Relaxed structures from a DFT study of Ti substituting for Al at the Σ5 (310)[001] symmetric tilt grain boundary in CsCl-type RuAl

They can include metastable forms and reference structures, such as a clean host or a free molecule. Learned potentials proposed many of the starting structures, and made any amorphous part.

A slab (Al77Ru78Ti, net moment 1.7 μB), relaxed in r2SCAN with the first 24 atoms held:
156
Lattice="8.9491 0 0 0 9.4332 0 0 0 37.64" pbc="T T F"
Al 0.002 8.624 17.707
Al 2.985 8.624 17.707
Al 5.968 8.624 17.707
Ru 1.493 3.805 18.046
Ru 4.476 3.805 18.046
Ru 7.459 3.805 18.046
Al 0.002 1.776 18.647
Al 2.985 1.776 18.647
Al 5.968 1.776 18.647
Ru 0.002 6.536 18.913
Ru 2.985 6.536 18.913
Ru 5.968 6.536 18.913
Ru 1.493 8.679 19.827
Ru 4.476 8.679 19.827
Ru 7.459 8.679 19.827
Al 0.002 4.094 20.071
Al 2.985 4.094 20.071
Al 5.968 4.094 20.071
Ru 1.493 5.921 20.908
Ru 4.476 5.921 20.908
Ru 7.459 5.921 20.908
Al 0.002 0.979 21.171
Al 2.985 0.979 21.171
Al 5.968 0.979 21.171
Ru 0.029 2.729 6.47
Ru 2.97 2.727 6.474
Ru 5.954 2.754 6.459
Ru 1.494 0.937 7.464
Ru 4.484 0.962 7.481
Ru 7.456 0.952 7.476
Al 2.995 5.413 7.596
Al 5.966 5.401 7.592
Al 8.941 5.406 7.592
Ru 1.495 3.572 8.358
Ru 4.475 3.566 8.366
Ru 7.456 3.566 8.368
Al 3.002 8.4 8.419
Al 5.959 8.405 8.408
Al 8.945 8.391 8.412
Ru 1.495 6.492 9.223
Ru 4.48 6.486 9.235
Ru 7.454 6.494 9.225
Al 2.987 1.709 9.422
Al 5.967 1.712 9.426
Ti 0 1.674 9.471
Al -0.001 4.638 10.322
Al 2.987 4.641 10.325
Al 5.968 4.639 10.323
Ru 1.5 9.264 10.316
Ru 4.479 9.28 10.303
Ru 7.453 9.266 10.318
Ru 1.501 2.733 11.231
Ru 4.476 2.733 11.208
Ru 7.453 2.732 11.235
Al 0.001 7.391 11.213
Al 2.998 7.39 11.218
Al 5.955 7.39 11.22
Al 0.003 0.837 12.214
Al 2.997 0.84 12.196
Al 5.955 0.841 12.198
Ru 4.476 5.546 12.197
Ru 7.458 5.55 12.193
Ru 1.494 5.551 12.191
Al 0.003 3.643 13.105
Al 2.995 3.641 13.107
Al 5.956 3.64 13.109
Ru 1.496 8.379 13.112
Ru 4.476 8.376 13.119
Ru 7.457 8.379 13.113
Ru 1.496 1.785 14.082
Ru 4.475 1.783 14.088
Ru 7.457 1.785 14.082
Al 0.002 6.535 14.087
Al 2.984 6.532 14.09
Al 5.968 6.533 14.09
Ru 1.494 4.602 14.955
Ru 4.476 4.605 14.962
Ru 7.459 4.603 14.955
Al 0.002 9.306 14.992
Al 2.984 9.305 14.991
Al 5.969 9.305 14.992
Al 0.002 2.808 15.981
Al 2.984 2.81 15.985
Al 5.968 2.81 15.985
Ru 1.492 7.44 16.046
Ru 4.476 7.439 16.05
Ru 7.46 7.441 16.047
Al 0.002 5.479 16.72
Al 2.982 5.481 16.722
Al 5.97 5.481 16.722
Ru 1.494 0.942 16.872
Ru 4.476 0.942 16.872
Ru 7.46 0.942 16.872
Ru 1.493 2.96 21.758
Ru 4.476 2.96 21.757
Ru 7.46 2.96 21.758
Al 0.001 7.744 21.859
Al 2.985 7.744 21.86
Al 5.967 7.744 21.86
Al 0.002 4.818 22.831
Al 2.985 4.818 22.831
Al 5.968 4.818 22.831
Ru 1.493 0.104 22.896
Ru 4.476 0.104 22.896
Ru 7.459 0.104 22.896
Ru 1.493 6.716 23.721
Ru 4.476 6.716 23.721
Ru 7.459 6.716 23.721
Al 0.002 2.025 23.753
Al 2.985 2.025 23.753
Al 5.968 2.025 23.753
Ru 1.494 3.872 24.693
Ru 4.477 3.872 24.693
Ru 7.46 3.872 24.693
Al 0.002 8.561 24.753
Al 2.985 8.561 24.753
Al 5.968 8.561 24.753
Al 0.003 5.782 25.607
Al 2.986 5.782 25.607
Al 5.969 5.782 25.607
Ru 1.494 1.042 25.653
Ru 4.477 1.042 25.653
Ru 7.46 1.042 25.653
Al 0.003 2.914 26.589
Al 2.986 2.914 26.589
Al 5.969 2.914 26.589
Ru 1.494 7.639 26.611
Ru 4.477 7.639 26.611
Ru 7.46 7.639 26.611
Al 0.004 0.091 27.541
Al 2.987 0.091 27.541
Al 5.97 0.091 27.541
Ru 1.495 4.81 27.464
Ru 4.478 4.81 27.464
Ru 7.461 4.81 27.464
Ru 1.496 2.013 28.548
Ru 4.479 2.013 28.548
Ru 7.462 2.013 28.548
Al 0.003 6.653 28.464
Al 2.986 6.653 28.464
Al 5.969 6.653 28.464
Al 0.003 3.894 29.334
Al 2.986 3.894 29.334
Al 5.97 3.894 29.334
Ru 1.495 8.554 29.495
Ru 4.479 8.554 29.495
Ru 7.462 8.554 29.495
Al 0.003 0.944 30.169
Al 2.986 0.944 30.169
Al 5.969 0.944 30.169
Ru 1.496 5.667 30.341
Ru 4.479 5.667 30.341
Ru 7.462 5.667 30.341
Al 0.003 7.441 31.14
Al 2.986 7.441 31.14
Al 5.969 7.441 31.14

A slab (Al77Ru78Ti, net moment 1.6 μB), relaxed in r2SCAN with the first 24 atoms held:
156
Lattice="8.9491 0 0 0 9.4332 0 0 0 37.64" pbc="T T F"
Al 0.002 8.624 17.707
Al 2.985 8.624 17.707
Al 5.968 8.624 17.707
Ru 1.493 3.805 18.046
Ru 4.476 3.805 18.046
Ru 7.459 3.805 18.046
Al 0.002 1.776 18.647
Al 2.985 1.776 18.647
Al 5.968 1.776 18.647
Ru 0.002 6.536 18.913
Ru 2.985 6.536 18.913
Ru 5.968 6.536 18.913
Ru 1.493 8.679 19.827
Ru 4.476 8.679 19.827
Ru 7.459 8.679 19.827
Al 0.002 4.094 20.071
Al 2.985 4.094 20.071
Al 5.968 4.094 20.071
Ru 1.493 5.921 20.908
Ru 4.476 5.921 20.908
Ru 7.459 5.921 20.908
Al 0.002 0.979 21.171
Al 2.985 0.979 21.171
Al 5.968 0.979 21.171
Ru 0.004 2.743 6.478
Ru 3.014 2.725 6.492
Ru 5.941 2.724 6.492
Ru 1.49 0.95 7.491
Ru 4.478 0.94 7.482
Ru 7.467 0.95 7.491
Al 0.002 5.387 7.609
Al 2.978 5.395 7.608
Al 5.976 5.395 7.608
Ru 1.494 3.553 8.384
Ru 4.477 3.559 8.379
Ru 7.46 3.553 8.384
Al 0.003 8.407 8.428
Al 2.979 8.402 8.437
Al 5.975 8.402 8.437
Ru 1.492 6.487 9.237
Ru 4.477 6.486 9.233
Ru 7.463 6.487 9.237
Al 0.003 1.702 9.437
Al 2.983 1.7 9.435
Al 5.971 1.7 9.435
Al 0.002 4.638 10.334
Al 2.983 4.64 10.336
Al 5.971 4.64 10.336
Ru 1.493 9.276 10.321
Ru 4.477 9.276 10.316
Ru 7.462 9.276 10.321
Ru 1.494 2.732 11.22
Ru 4.477 2.733 11.215
Ru 7.459 2.732 11.219
Al 0.002 7.401 11.218
Al 2.985 7.401 11.216
Al 5.969 7.401 11.216
Al 0.002 0.844 12.197
Al 2.986 0.844 12.194
Al 5.967 0.844 12.194
Ru 1.493 5.554 12.2
Ru 4.476 5.555 12.199
Ru 7.46 5.554 12.2
Al 0.002 3.636 13.098
Al 2.986 3.637 13.097
Al 5.967 3.637 13.097
Ru 1.494 8.38 13.118
Ru 4.476 8.38 13.117
Ru 7.459 8.38 13.118
Ru 1.494 1.783 14.085
Ru 4.476 1.783 14.084
Ru 7.458 1.783 14.085
Al 0.002 6.535 14.093
Al 2.985 6.534 14.092
Al 5.967 6.534 14.092
Ru 1.493 4.601 14.954
Ru 4.476 4.601 14.954
Ru 7.459 4.601 14.954
Al 0.002 9.306 14.994
Al 2.985 9.306 14.994
Al 5.968 9.306 14.994
Al 0.002 2.809 15.983
Al 2.985 2.809 15.983
Al 5.968 2.809 15.983
Ru 1.493 7.439 16.049
Ru 4.476 7.439 16.049
Ru 7.459 7.439 16.049
Al 0.001 5.479 16.72
Al 2.985 5.479 16.72
Al 5.968 5.479 16.72
Ru 1.494 0.942 16.872
Ru 4.476 0.942 16.872
Ru 7.46 0.942 16.872
Ru 1.493 2.959 21.76
Ru 4.476 2.959 21.758
Ru 7.46 2.959 21.76
Al 0.001 7.743 21.86
Al 2.983 7.744 21.858
Al 5.969 7.744 21.858
Al 0.002 4.816 22.831
Al 2.983 4.815 22.835
Al 5.969 4.816 22.834
Ru 1.493 0.104 22.895
Ru 4.476 0.106 22.89
Ru 7.459 0.104 22.895
Ru 1.491 6.715 23.723
Ru 4.476 6.713 23.716
Ru 7.46 6.715 23.723
Al 0.002 2.023 23.759
Al 2.983 2.024 23.755
Al 5.97 2.023 23.756
Ru 1.492 3.872 24.7
Ru 4.476 3.868 24.693
Ru 7.461 3.873 24.7
Al 0.002 8.566 24.748
Al 2.998 8.563 24.742
Al 5.956 8.563 24.741
Al 0.002 5.785 25.609
Al 2.993 5.781 25.605
Al 5.961 5.781 25.604
Ru 1.496 1.035 25.657
Ru 4.477 1.033 25.653
Ru 7.459 1.036 25.659
Al 0.003 2.896 26.595
Al 2.997 2.896 26.587
Al 5.956 2.895 26.587
Ru 1.506 7.65 26.599
Ru 4.477 7.635 26.622
Ru 7.448 7.65 26.599
Ru 1.501 4.785 27.46
Ru 4.478 4.811 27.465
Ru 7.452 4.784 27.461
Al 0.003 0.09 27.553
Al 2.99 0.096 27.551
Al 5.965 0.096 27.551
Ti 0.003 6.621 28.44
Al 2.98 6.651 28.476
Al 5.974 6.651 28.476
Ru 1.498 2.016 28.563
Ru 4.478 2.012 28.55
Ru 7.458 2.017 28.564
Al 2.999 3.896 29.339
Al 5.955 3.896 29.341
Al 0.004 3.886 29.359
Ru 1.502 8.566 29.511
Ru 4.478 8.561 29.502
Ru 7.454 8.565 29.51
Al 0.002 0.95 30.188
Al 2.995 0.957 30.185
Al 5.961 0.957 30.186
Ru 4.477 5.678 30.344
Ru 1.502 5.658 30.37
Ru 7.454 5.657 30.37
Al 0.003 7.444 31.161
Al 2.995 7.447 31.153
Al 5.959 7.447 31.152
